Relaxed crystal structures

UMnC2 (Pnma), relaxed in r2SCAN:
{"group": "Pnma", "cell": {"a": 5.488, "b": 3.198, "c": 10.711}, "sites": [["U", "4c", 0.0827, 0.25, 0.1435], ["Mn", "4c", 0.4178, 0.25, 0.9018], ["C", "4c", 0.1626, 0.25, 0.7539], ["C", "4c", 0.7267, 0.25, 0.0102]]}

MnTi4N5 (I4/m), relaxed in r2SCAN:
{"group": "I4/m", "cell": {"a": 6.725, "c": 4.215}, "sites": [["Mn", "2a", 0, 0, 0], ["Ti", "8h", 0.1996, 0.3937, 0], ["N", "2b", 0, 0, 0.5], ["N", "8h", 0.1946, 0.3998, 0.5]]}

MnV4N5 (Cm), relaxed in r2SCAN:
{"group": "Cm", "cell": {"a": 4.799, "b": 2.76, "c": 13.06, "beta": 95.34}, "sites": [["Mn", "2a", 0, 0, 0], ["V", "2a", 0.1146, 0, 0.2016], ["V", "2a", 0.1668, 0, 0.404], ["V", "2a", 0.2181, 0, 0.6063], ["V", "2a", 0.2693, 0, 0.8079], ["N", "2a", 0.4244, 0, 0.1081], ["N", "2a", 0.4744, 0, 0.3044], ["N", "2a", 0.526, 0, 0.5053], ["N", "2a", 0.5764, 0, 0.7064], ["N", "2a", 0.6291, 0, 0.9042]]}

MnV4N5 (Cmcm), relaxed in r2SCAN:
{"group": "Cmcm", "cell": {"a": 2.762, "b": 4.811, "c": 25.967}, "sites": [["Mn", "4a", 0, 0, 0], ["V", "8f", 0, 0.2888, 0.0983], ["V", "8f", 0, 0.2886, 0.1993], ["N", "4c", 0, 0.6221, 0.25], ["N", "8f", 0, 0.3789, 0.5509], ["N", "8f", 0, 0.3786, 0.6495]]}

Be3MnN3 (Cmcm), relaxed in r2SCAN:
{"group": "Cmcm", "cell": {"a": 2.931, "b": 4.932, "c": 14.638}, "sites": [["Be", "4c", 0, 0.2987, 0.25], ["Be", "8f", 0, 0.3604, 0.6361], ["Mn", "4a", 0, 0, 0], ["N", "4c", 0, 0.6354, 0.25], ["N", "8f", 0, 0.3015, 0.089]]}

MnV4N5 (R3m), relaxed in r2SCAN:
{"group": "R3m", "cell": {"a": 2.754, "c": 77.693}, "sites": [["Mn", "3a", 0, 0, 0.9835], ["Mn", "3a", 0, 0, 0.3477], ["V", "3a", 0, 0, 0.7136], ["V", "3a", 0, 0, 0.7474], ["V", "3a", 0, 0, 0.7812], ["V", "3a", 0, 0, 0.815], ["V", "3a", 0, 0, 0.8488], ["V", "3a", 0, 0, 0.8826], ["V", "3a", 0, 0, 0.9164], ["V", "3a", 0, 0, 0.9503], ["N", "3a", 0, 0, 0.0307], ["N", "3a", 0, 0, 0.0639], ["N", "3a", 0, 0, 0.0976], ["N", "3a", 0, 0, 0.1314], ["N", "3a", 0, 0, 0.1653], ["N", "3a", 0, 0, 0.1991], ["N", "3a", 0, 0, 0.2329], ["N", "3a", 0, 0, 0.2667], ["N", "3a", 0, 0, 0.3], ["N", "3a", 0, 0, 0.6657]]}

MnTi4N5 (I4/mmm), relaxed in r2SCAN:
{"group": "I4/mmm", "cell": {"a": 2.982, "c": 21.3}, "sites": [["Mn", "2a", 0, 0, 0], ["Ti", "4e", 0, 0, 0.201], ["Ti", "4e", 0, 0, 0.4011], ["N", "2b", 0, 0, 0.5], ["N", "4e", 0, 0, 0.1014], ["N", "4e", 0, 0, 0.3005]]}

MnV4N5 (C2), relaxed in r2SCAN:
{"group": "C2", "cell": {"a": 13.644, "b": 4.752, "c": 3.786, "beta": 136.1}, "sites": [["Mn", "2a", 0, 0, 0], ["V", "4c", 0.199, 0.0127, -0.0051], ["V", "4c", 0.3997, 0.013, -0.0001], ["N", "2b", 0, 0.8446, 0.5], ["N", "4c", 0.1024, 0.3529, 0.5141], ["N", "4c", 0.2957, 0.3429, 0.4911]]}

MnNb4N5 (Cm), relaxed in r2SCAN:
{"group": "Cm", "cell": {"a": 5.171, "b": 2.949, "c": 13.954, "beta": 94.43}, "sites": [["Mn", "2a", 0, 0, 0], ["Nb", "2a", 0.1502, 0, 0.1963], ["Nb", "2a", 0.1943, 0, 0.4031], ["Nb", "2a", 0.2375, 0, 0.6098], ["Nb", "2a", 0.28, 0, 0.816], ["N", "2a", 0.4592, 0, 0.1027], ["N", "2a", 0.5058, 0, 0.3016], ["N", "2a", 0.549, 0, 0.5067], ["N", "2a", 0.5914, 0, 0.712], ["N", "2a", 0.6333, 0, 0.9133]]}

MnTi4N5 (P4/nmm), relaxed in r2SCAN:
{"group": "P4/nmm", "origin": 2, "cell": {"a": 2.979, "c": 21.395}, "sites": [["Mn", "2c", 0.25, 0.25, 0.0499], ["Ti", "2c", 0.25, 0.25, 0.2523], ["Ti", "2c", 0.25, 0.25, 0.4509], ["Ti", "2c", 0.25, 0.25, 0.649], ["Ti", "2c", 0.25, 0.25, 0.8483], ["N", "2c", 0.25, 0.25, 0.1529], ["N", "2c", 0.25, 0.25, 0.3515], ["N", "2c", 0.25, 0.25, 0.5499], ["N", "2c", 0.25, 0.25, 0.7482], ["N", "2c", 0.25, 0.25, 0.9469]]}

MnTi4N5 (R-3m), relaxed in r2SCAN:
{"group": "R-3m", "cell": {"a": 3.002, "c": 37.144}, "sites": [["Mn", "3a", 0, 0, 0], ["Ti", "6c", 0, 0, 0.1996], ["Ti", "6c", 0, 0, 0.401], ["N", "3b", 0, 0, 0.5], ["N", "6c", 0, 0, 0.101], ["N", "6c", 0, 0, 0.2961]]}
